Relaxed point defects in Ba2TmInSe5 (Cmc21)

Each is one defect in a periodic cell, named by the atoms that it adds and removes. Nearby atoms may have rearranged, and its site needn't be the most stable one. Unless it was free, the lattice is the bulk crystal's, which may come from another functional.

One interstitial Cu atom (Ba8CuIn4Se20Tm4), relaxed in r2SCAN+rVV10 with the lattice free:
37
Lattice="8.6495 0.0011 0.0001 2.1637 9.3099 -0.0112 -15.1379 -9.327 13.3413" pbc="T T T"
Ba 4.325 2.186 0.013
Ba 8.654 2.202 0.014
Se 4.322 5.411 0.371
Se 8.659 5.423 0.375
Se -0.002 -0.948 1.726
Se 4.331 -0.943 1.721
Tm 2.168 5.414 2.191
Tm 6.487 5.407 2.203
Se 2.167 2.703 2.412
Se 6.491 2.702 2.412
In -2.163 -0.91 3.179
In 2.167 -0.888 3.173
Se -0.004 5.818 4.119
Se 4.332 5.833 4.115
Ba 0.006 2.484 4.879
Ba 4.326 2.5 4.876
Se -2.18 0.114 5.507
Se 2.188 0.12 5.514
Ba 0.002 -2.117 6.459
Ba -4.323 -2.179 6.61
Se -2.158 3.891 6.962
Se 2.166 3.89 7.046
Se -4.303 0.873 8.388
Se -0.015 0.888 8.381
Tm -6.355 -5.549 8.841
Tm -2.292 -5.547 8.842
Cu -8.65 -3.945 9.044
Se -6.544 -2.767 9.086
Se -2.103 -2.759 9.09
In -6.488 0.933 9.823
In -2.155 0.818 9.878
Se -4.321 -5.861 10.799
Se -8.646 -5.776 10.76
Ba -4.33 -2.509 11.639
Ba -8.639 -2.383 11.8
Se -10.848 -0.095 12.241
Se -6.452 -0.037 12.173
